Relaxed point defects in YCo4B (P6/mmm)

Each is one defect in a periodic cell, named by the atoms that it adds and removes. Nearby atoms may have rearranged, and its site needn't be the most stable one. Unless it was free, the lattice is the bulk crystal's, which may come from another functional.

One interstitial H atom (B6Co24HY6, net moment 27 μB), relaxed in r2SCAN with the lattice free:
37
Lattice="-4.9977 0.0272 -6.7654 -2.4648 -4.352 6.7578 -5.0679 8.7991 -6.7489" pbc="T T T"
Co -8.833 6.658 -11.556
Co -8.792 6.623 -8.703
Y -5.004 0.028 -6.754
Co -10.01 3.023 -6.78
Y -7.527 4.414 -6.754
Co -10.041 5.906 -6.765
Co -5.067 5.862 -6.764
Co -7.545 7.345 -6.762
Co -6.267 2.232 -4.854
Co -7.471 0.051 -4.829
Co -3.77 2.209 -4.82
Co -8.738 2.281 -4.781
Co -5.072 4.405 -4.812
Co -10.023 4.48 -4.843
Co -6.299 6.62 -4.835
B -7.471 -1.401 -3.391
Y -4.994 0.033 -3.384
B -7.512 1.502 -3.382
B -2.52 1.475 -3.384
B -10.012 3.045 -3.38
B -5.012 2.954 -3.381
Y -7.528 4.44 -3.369
Y -2.539 4.371 -3.376
B -5.063 5.867 -3.376
Co -7.5 0.05 -1.957
Co -6.235 -2.159 -1.95
Co -2.487 0.024 -1.941
Co -6.267 2.231 -1.913
Co -3.768 2.211 -1.95
Co -8.769 2.254 -1.939
Co -5.037 4.412 -1.927
Y -4.994 -0.003 -0.055
Co -7.476 -1.4 -0.006
Co -2.514 1.475 -0.008
H -5.023 1.371 1.607
Co -3.718 -2.163 1.922
Co -3.726 -2.158 4.841
